Relaxed point defects in Ti5P3 (Pnma)

Each is one defect in a periodic cell, named by the atoms that it adds and removes. Nearby atoms may have rearranged, and its site needn't be the most stable one. Unless it was free, the lattice is the bulk crystal's, which may come from another functional.

One interstitial He atom (HeP24Ti40), relaxed in r2SCAN with the lattice free:
65
Lattice="-0.0227 7.3877 6.5041 -0.049 -7.4168 6.5376 9.7617 0.0024 6.4672" pbc="T T T"
Ti 0.699 -0.313 1.989
P 3.191 -0.071 2.791
P 0.113 1.878 2.756
Ti 2.014 1.856 4.192
Ti 2.169 -1.832 4.294
Ti 4.161 0.341 5.237
P 4.719 -1.874 5.96
P 1.671 0.083 6.046
P 1.673 3.636 6.048
P 1.592 -3.763 6.081
Ti -0.035 -1.83 6.313
Ti -0.023 5.558 6.304
P 8.055 -0.053 6.93
P 5.035 1.864 7
Ti 2.836 5.544 7.448
Ti 2.824 -1.851 7.455
Ti 2.713 1.861 7.506
Ti 2.624 -5.553 7.565
Ti 5.543 -0.339 7.738
Ti 5.616 4.074 7.656
Ti 5.516 -3.348 7.809
Ti 0.681 -3.357 8.518
Ti 0.692 -0.307 8.506
Ti 0.688 4.028 8.494
Ti 7.561 1.788 8.653
Ti 7.725 -1.824 8.771
P 3.133 -3.628 9.315
P 3.157 -0.037 9.289
P 0.035 1.858 9.27
P 3.135 3.747 9.324
Ti 4.869 1.912 9.544
Ti 4.825 -5.548 9.598
Ti 4.837 -1.846 9.943
P 6.701 3.745 9.914
Ti 4.877 5.485 9.933
P 6.54 -3.75 10.204
P 9.613 -1.842 10.214
P 6.534 0.07 10.188
Ti 1.942 1.835 10.713
Ti 2.164 -1.828 10.808
Ti 8.992 -4.012 10.994
Ti 9.017 0.348 10.987
Ti 8.985 3.397 10.965
Ti 4.137 0.367 11.746
Ti 4.091 -4.051 11.777
Ti 3.907 3.321 11.838
He 5.814 3.31 11.925
Ti 7.056 5.649 11.905
Ti 6.838 -5.566 12.032
Ti 6.986 -1.808 11.965
Ti 6.876 1.72 12.096
P 4.646 -1.841 12.475
P 1.625 0.064 12.569
Ti 9.689 -5.553 13.194
Ti 9.724 1.864 13.175
P 8.021 -3.616 13.4
P 8.028 -0.062 13.438
P 8.002 3.784 13.409
P 4.95 1.816 13.589
Ti 5.534 -0.375 14.267
Ti 7.751 -1.786 15.243
Ti 7.476 1.836 15.212
P 9.608 -1.849 16.742
P 6.511 0.041 16.695
Ti 8.991 0.332 17.507

One interstitial H atom (HP24Ti40), relaxed in r2SCAN with the lattice free:
65
Lattice="-0.0486 7.4111 6.4884 -0.0486 -7.4111 6.4885 9.7382 0 6.4157" pbc="T T T"
Ti 0.707 -0.263 1.985
P 3.163 -0.047 2.756
P 0.035 1.88 2.782
Ti 1.994 1.835 4.138
Ti 2.215 -1.854 4.281
Ti 4.142 0.354 5.201
P 4.651 -1.854 5.917
P 1.653 -3.787 6.012
P 1.653 0.079 6.012
P 1.662 3.597 5.981
Ti -0.036 -1.854 6.276
Ti -0.042 5.557 6.256
P 8.042 -0.082 6.886
P 5.036 1.852 6.971
Ti 2.808 -1.854 7.418
Ti 2.861 5.557 7.438
Ti 2.711 -5.558 7.454
Ti 2.711 1.849 7.454
Ti 5.548 -3.351 7.687
Ti 5.548 -0.358 7.687
Ti 5.559 4.061 7.68
H 1.039 5.557 7.738
Ti 0.665 -3.395 8.448
Ti 0.665 -0.314 8.448
Ti 0.658 3.966 8.473
Ti 7.469 1.856 8.629
Ti 7.681 -1.854 8.745
P 3.122 -3.656 9.241
P 3.122 -0.053 9.241
P 3.115 3.75 9.245
P -0.014 1.823 9.27
Ti 4.826 -5.564 9.502
Ti 4.826 1.856 9.502
Ti 4.814 -1.854 9.874
Ti 4.808 5.557 9.868
P 6.518 -3.763 10.138
P 9.63 -1.854 10.132
P 6.518 0.055 10.138
P 6.516 3.658 10.139
Ti 1.946 1.867 10.627
Ti 2.166 -1.854 10.764
Ti 8.982 -4.023 10.924
Ti 8.982 0.315 10.924
Ti 8.974 3.41 10.937
Ti 4.101 -4.063 11.69
Ti 4.101 0.354 11.69
Ti 4.093 3.349 11.69
Ti 6.952 -1.854 11.916
Ti 6.928 5.557 11.932
Ti 6.837 -5.563 11.965
Ti 6.837 1.855 11.965
P 4.629 -1.854 12.398
P 1.613 0.106 12.47
Ti 9.684 -5.559 13.105
Ti 9.684 1.851 13.105
P 7.993 -3.627 13.366
P 7.993 -0.082 13.366
P 7.993 3.785 13.375
P 4.988 1.851 13.46
Ti 5.511 -0.358 14.169
Ti 7.42 1.846 15.117
Ti 7.647 -1.854 15.226
P 9.594 -1.854 16.601
P 6.467 0.045 16.627
Ti 8.926 0.292 17.425

One interstitial B atom (BP24Ti40), relaxed in r2SCAN with the lattice free:
65
Lattice="-0.05 7.3375 6.4439 -0.131 -7.3972 6.5131 9.8249 0.0222 6.3424" pbc="T T T"
Ti 0.742 -0.336 1.99
P 3.236 -0.092 2.754
P 0.052 1.813 2.755
Ti 1.995 1.768 4.167
Ti 2.181 -1.813 4.278
Ti 4.221 0.312 5.179
P 4.668 -1.94 5.813
P 1.68 0.022 6.041
P 1.658 3.542 6
P 1.465 -3.792 6.086
Ti 0.01 5.532 6.252
Ti -0.071 1.752 6.662
P 8.119 -0.067 6.808
P 5.137 1.825 6.987
Ti 5.729 -3.39 7.437
Ti 2.827 -1.918 7.407
Ti 2.793 1.809 7.431
Ti 2.843 5.467 7.36
Ti 2.61 -5.578 7.53
Ti 5.565 -0.429 7.619
Ti 5.717 4.051 7.564
Ti 0.641 3.921 8.406
Ti 0.593 -3.405 8.475
Ti 0.699 -0.336 8.461
Ti 7.534 1.741 8.511
Ti 7.739 -1.833 8.647
P 3.173 -0.061 9.216
P -0.107 1.789 9.226
P 3.019 -3.707 9.302
P 3.021 3.668 9.276
Ti 4.785 -5.512 9.495
Ti 4.912 2.064 9.567
Ti 4.802 -1.983 9.795
Ti 4.866 5.349 9.801
P 6.841 3.737 9.874
P 6.554 -3.757 10.006
P 9.685 -1.853 10.044
P 6.476 0.034 10.078
Ti 1.836 1.729 10.598
Ti 2.148 -1.847 10.747
Ti 8.981 0.299 10.816
Ti 8.948 -3.994 10.859
Ti 9.18 3.38 10.855
B 5.637 3.899 11.381
Ti 4.077 0.313 11.637
Ti 3.989 -4.129 11.714
Ti 6.888 -1.867 11.837
Ti 3.707 3.182 11.78
Ti 7.075 5.577 11.768
Ti 6.793 -5.562 11.896
Ti 6.772 1.958 11.859
P 4.545 -1.909 12.321
P 1.551 0.018 12.502
Ti 9.707 -1.802 12.627
Ti 9.652 -5.574 13.058
P 7.958 -0.053 13.214
P 8.144 3.756 13.25
P 8.008 -3.61 13.271
P 4.933 1.752 13.444
Ti 5.434 -0.449 14.117
Ti 7.407 1.731 14.998
Ti 7.729 -1.759 15.094
P 9.643 -1.841 16.545
P 6.421 -0.02 16.535
Ti 8.903 0.283 17.311

One interstitial N atom (NP24Ti40), relaxed in r2SCAN with the lattice free:
65
Lattice="-0.0442 7.4345 6.5398 -0.0441 -7.4344 6.5399 9.7294 0 6.4738" pbc="T T T"
Ti 0.642 -0.276 2.093
P 3.168 -0.029 2.808
P 0.032 1.912 2.812
Ti 1.989 1.83 4.157
Ti 2.217 -1.833 4.404
Ti 4.143 0.384 5.262
P 1.674 3.56 5.887
P 4.632 -1.833 5.984
P 1.642 -3.785 6.085
P 1.642 0.118 6.085
Ti -0.031 -1.833 6.368
P 8.011 -0.063 6.964
P 5.004 1.89 7.045
Ti 2.675 -5.585 7.519
Ti 2.795 -1.833 7.5
Ti 2.675 1.918 7.519
Ti 2.948 5.601 7.534
N 1.096 5.601 7.709
Ti 5.529 -3.335 7.763
Ti 5.529 -0.331 7.763
Ti 5.566 4.096 7.767
Ti 0.653 -3.385 8.527
Ti 0.653 -0.281 8.527
Ti 0.598 4.044 8.633
Ti 7.458 1.879 8.723
Ti 7.609 -1.833 8.878
P 3.122 -3.639 9.312
P 3.122 -0.027 9.312
P 3.124 3.797 9.347
P -0.012 1.856 9.351
Ti 4.81 -5.564 9.588
Ti 4.81 1.898 9.588
Ti 4.805 -1.833 9.981
Ti 4.819 5.601 9.983
P 6.509 3.686 10.242
P 6.496 -3.771 10.252
P 9.554 -1.833 10.338
P 6.496 0.105 10.252
Ti 1.945 1.938 10.697
Ti 2.13 -1.833 10.822
Ti 8.987 3.431 11.036
Ti 8.97 -4.044 11.064
Ti 8.97 0.378 11.064
Ti 4.117 -4.046 11.784
Ti 4.117 0.38 11.784
Ti 4.099 3.384 11.802
Ti 7.022 -1.833 12.013
Ti 6.912 5.601 12.021
Ti 6.824 -5.563 12.092
Ti 6.824 1.897 12.092
P 1.63 0.209 12.427
P 4.694 -1.833 12.494
Ti 9.624 5.601 12.748
Ti 9.679 -5.58 13.243
Ti 9.679 1.914 13.243
P 7.993 -3.625 13.51
P 7.993 -0.042 13.51
P 7.967 3.831 13.504
P 4.96 1.879 13.585
Ti 5.521 -0.328 14.307
Ti 7.636 -1.833 15.35
Ti 7.414 1.89 15.263
P 9.559 -1.833 16.717
P 6.465 0.082 16.782
Ti 8.943 0.337 17.576

One interstitial C atom (CP24Ti40), relaxed in r2SCAN with the lattice free:
65
Lattice="0.0836 7.3536 6.5067 0.0836 -7.3536 6.5066 9.8201 0 -6.3827" pbc="T T T"
P 6.619 0.124 -2.709
P 9.563 -1.826 -2.598
Ti 9.143 -4.045 -1.915
Ti 9.143 0.393 -1.915
Ti 9.13 3.326 -1.922
Ti 4.178 0.323 -1.244
Ti 7.225 -1.826 -0.996
Ti 6.984 1.873 -0.835
P 1.722 0.062 -0.461
P 4.896 -1.826 -0.418
Ti 9.885 -1.826 -0.075
Ti 9.902 -5.524 0.302
Ti 9.902 1.871 0.302
P 8.163 -3.638 0.522
P 8.163 -0.015 0.522
P 4.987 1.835 0.495
P 8.2 3.718 0.553
Ti 2.914 -1.826 0.939
Ti 2.677 1.866 1.046
Ti 5.753 -3.37 1.311
Ti 5.753 -0.283 1.311
Ti 5.765 3.896 1.387
Ti 0.716 -0.348 1.99
Ti 7.941 -1.826 2.341
Ti 7.857 5.527 2.348
Ti 7.823 -5.49 2.362
Ti 7.823 1.838 2.362
P 0.255 1.874 2.696
P 3.23 -3.605 2.758
P 3.23 -0.048 2.758
P 3.296 3.771 2.812
Ti 4.98 -5.447 3.112
Ti 4.98 1.794 3.112
Ti 4.994 -1.826 3.5
Ti 5.027 5.527 3.517
P 6.73 -3.715 3.747
P 6.73 0.062 3.747
P 6.703 3.577 3.798
P 9.762 -1.826 3.9
Ti 2.093 -5.465 4.223
Ti 2.109 -1.826 4.229
Ti 2.093 1.813 4.223
Ti 2.205 5.527 4.245
Ti 9.213 0.375 4.585
C 3.848 -1.826 5.246
Ti 4.183 -3.902 5.336
Ti 4.183 0.249 5.336
Ti 4.262 3.378 5.263
Ti 7.457 -1.826 5.472
Ti 7.068 1.828 5.671
P 1.806 3.639 6.046
P 1.691 -3.738 6.063
P 1.691 0.085 6.063
P 5.27 -1.826 6.272
Ti 0.09 5.527 6.306
P 5.071 1.866 7.001
P 8.284 -0.017 7.06
Ti 3.074 -1.826 7.328
Ti 2.76 1.835 7.552
Ti 5.849 -0.194 7.894
Ti 0.901 -3.282 8.522
Ti 0.901 -0.371 8.522
Ti 0.8 4.049 8.497
P 0.339 1.827 9.203
P 3.38 -0.07 9.318

One interstitial F atom (FP24Ti40), relaxed in r2SCAN with the lattice free:
65
Lattice="-0.0936 7.3448 6.5436 -0.0936 -7.3448 6.5436 9.8333 0 6.4026" pbc="T T T"
Ti 0.707 -0.295 1.984
P -0.03 1.844 2.821
P 3.044 0.051 2.934
Ti 1.911 1.863 4.223
Ti 2.179 -1.851 4.339
Ti 4.112 0.353 5.293
P 4.662 -1.851 6.014
P 1.633 -3.776 6.12
P 1.633 0.074 6.12
P 1.615 3.57 6.093
Ti -0.055 -1.851 6.335
P 8.095 -0.089 6.861
P 5.087 1.845 7.035
Ti 2.696 5.494 7.297
Ti 2.738 -5.562 7.546
Ti 2.814 -1.851 7.522
Ti 2.738 1.86 7.546
Ti 5.792 4.032 7.606
Ti 5.632 -3.342 7.707
Ti 5.632 -0.36 7.707
F 4.522 5.494 8.192
Ti 0.67 -3.396 8.538
Ti 0.67 -0.306 8.538
Ti 0.613 3.938 8.528
Ti 7.499 1.821 8.613
Ti 7.762 -1.851 8.745
P 3.097 -3.677 9.333
P 3.097 -0.026 9.333
P -0.124 1.799 9.365
P 2.95 3.591 9.478
Ti 4.811 -5.572 9.564
Ti 4.811 1.87 9.564
Ti 4.826 -1.851 9.852
P 6.541 -3.741 10.137
P 9.718 -1.851 10.127
P 6.541 0.038 10.137
P 6.554 3.652 10.128
Ti 4.799 5.494 10.115
P -0.145 -1.851 10.286
Ti 2.165 -1.851 10.832
Ti 1.817 1.779 10.766
Ti 8.976 -3.992 10.945
Ti 8.976 0.289 10.945
Ti 8.967 3.388 10.964
Ti 4.009 -4.085 11.796
Ti 4.009 0.383 11.796
Ti 4.019 3.289 11.836
Ti 6.933 -1.851 11.949
Ti 6.822 -5.521 11.992
Ti 6.822 1.819 11.992
Ti 6.893 5.494 11.991
P 4.525 -1.851 12.24
P 1.522 0.073 12.637
Ti 9.725 5.494 12.745
Ti 9.721 -5.527 13.152
Ti 9.721 1.825 13.152
P 8.056 -3.613 13.369
P 8.056 -0.09 13.369
P 8.001 3.731 13.404
P 4.994 1.797 13.578
Ti 5.699 -0.39 14.15
Ti 7.405 1.821 15.156
Ti 7.75 -1.851 15.286
P 6.46 -0.01 16.671
Ti 8.873 0.255 17.508

One interstitial O atom (OP24Ti40), relaxed in r2SCAN with the lattice free:
65
Lattice="-0.0381 7.4384 6.5336 -0.0381 -7.4384 6.5336 9.7305 0 6.4768" pbc="T T T"
Ti 0.636 -0.296 2.073
P 3.178 -0.052 2.802
P 0.049 1.894 2.79
Ti 1.993 1.801 4.147
Ti 2.23 -1.861 4.381
Ti 4.155 0.355 5.246
P 1.687 3.538 5.871
P 4.646 -1.861 5.975
P 1.652 -3.811 6.069
P 1.652 0.088 6.069
Ti -0.021 -1.861 6.343
Ti -0.038 -5.611 6.751
Ti -0.038 1.889 6.751
P 8.016 -0.087 6.954
P 5.011 1.86 7.029
Ti 2.681 -5.616 7.504
Ti 2.81 -1.861 7.484
Ti 2.681 1.894 7.504
Ti 3.009 5.577 7.565
O 1.129 5.577 7.676
Ti 5.534 -3.365 7.752
Ti 5.534 -0.357 7.752
Ti 5.57 4.067 7.757
Ti 0.661 -3.406 8.503
Ti 0.661 -0.316 8.503
Ti 0.598 4.012 8.607
Ti 7.473 1.85 8.706
Ti 7.632 -1.861 8.853
P 3.135 -3.666 9.293
P 3.135 -0.056 9.293
P 0.01 1.823 9.324
P 3.139 3.768 9.336
Ti 4.826 -5.591 9.571
Ti 4.826 1.868 9.571
Ti 4.817 -1.861 9.968
Ti 4.838 5.577 9.967
P 6.51 -3.797 10.238
P 6.51 0.075 10.238
P 6.525 3.658 10.227
P 9.57 -1.861 10.31
Ti 1.955 1.915 10.681
Ti 2.15 -1.861 10.813
Ti 8.993 -4.072 11.038
Ti 8.993 0.35 11.038
Ti 9.002 3.408 11.021
Ti 4.146 -4.079 11.759
Ti 4.146 0.357 11.759
Ti 4.117 3.361 11.78
Ti 7.029 -1.861 11.99
Ti 6.93 5.577 12.007
Ti 6.84 -5.588 12.074
Ti 6.84 1.866 12.074
P 1.649 0.179 12.404
P 4.702 -1.861 12.483
Ti 9.62 5.577 12.72
P 8.007 -3.651 13.489
P 8.007 -0.071 13.489
P 7.978 3.803 13.488
P 4.973 1.856 13.563
Ti 5.532 -0.351 14.291
Ti 7.435 1.866 15.24
Ti 7.653 -1.861 15.328
P 9.576 -1.861 16.707
P 6.487 0.058 16.76
Ti 8.963 0.309 17.555

One interstitial Zn atom (P24Ti40Zn), relaxed in r2SCAN with the lattice free:
65
Lattice="0.0269 7.4341 6.5042 0.1017 -7.4826 6.5609 9.7553 -0.0234 -6.4367" pbc="T T T"
P 6.463 0.061 -2.834
P 9.592 -1.852 -2.593
Ti 8.706 0.411 -2.085
Ti 9.038 3.33 -1.956
Ti 9.155 -4.119 -1.924
Ti 4.12 0.294 -1.214
Ti 7.15 -1.957 -1.03
Ti 6.861 1.891 -0.896
P 4.807 -1.874 -0.459
P 1.715 0.034 -0.406
Ti 9.78 5.593 -0.108
Ti 9.825 -5.694 0.271
P 8.067 -0.078 0.431
P 8.163 -3.686 0.52
P 4.95 1.797 0.546
P 8.137 3.704 0.514
Ti 2.919 -1.912 1.028
Ti 2.626 1.875 1.081
Ti 5.643 -3.432 1.295
Ti 5.699 -0.365 1.28
Ti 5.639 3.98 1.281
Ti 0.737 -0.37 2.039
Ti 7.637 -5.609 2.26
Ti 7.726 1.814 2.295
Ti 7.769 5.549 2.332
Ti 7.827 -1.901 2.359
P 0.128 1.866 2.665
P 3.326 -3.73 2.806
P 3.267 3.779 2.808
P 3.169 -0.149 2.938
Ti 4.922 -5.668 3.092
Ti 4.908 1.778 3.103
Ti 4.96 -1.878 3.487
Ti 4.931 5.551 3.474
P 6.651 0.031 3.728
P 6.629 3.584 3.74
P 6.636 -3.854 3.764
P 9.65 -1.932 3.942
Ti 2.039 2.187 4.085
Ti 2.091 -5.617 4.29
Ti 2.258 -2.289 4.32
Ti 2.162 5.489 4.299
Zn 1.295 -0.044 4.607
Ti 9.085 0.308 4.561
Ti 4.295 -4.142 5.299
Ti 4.148 0.265 5.349
Ti 4.267 3.355 5.273
Ti 7.225 -1.982 5.526
Ti 6.995 1.818 5.592
P 4.892 -1.928 6.047
P 1.755 -3.847 6.142
P 1.722 3.662 6.088
Ti 0.11 -1.773 6.363
P 2.044 -0.1 6.642
Ti 0.122 1.672 6.638
P 8.144 -0.138 7.012
P 5.087 1.791 7.034
Ti 3.063 -2.082 7.578
Ti 2.769 1.981 7.654
Ti 5.735 -0.413 7.8
Ti 0.721 4.059 8.522
Ti 0.779 -3.39 8.558
Ti 0.882 -0.433 8.703
P 0.304 1.813 9.223
P 3.305 -0.17 9.451
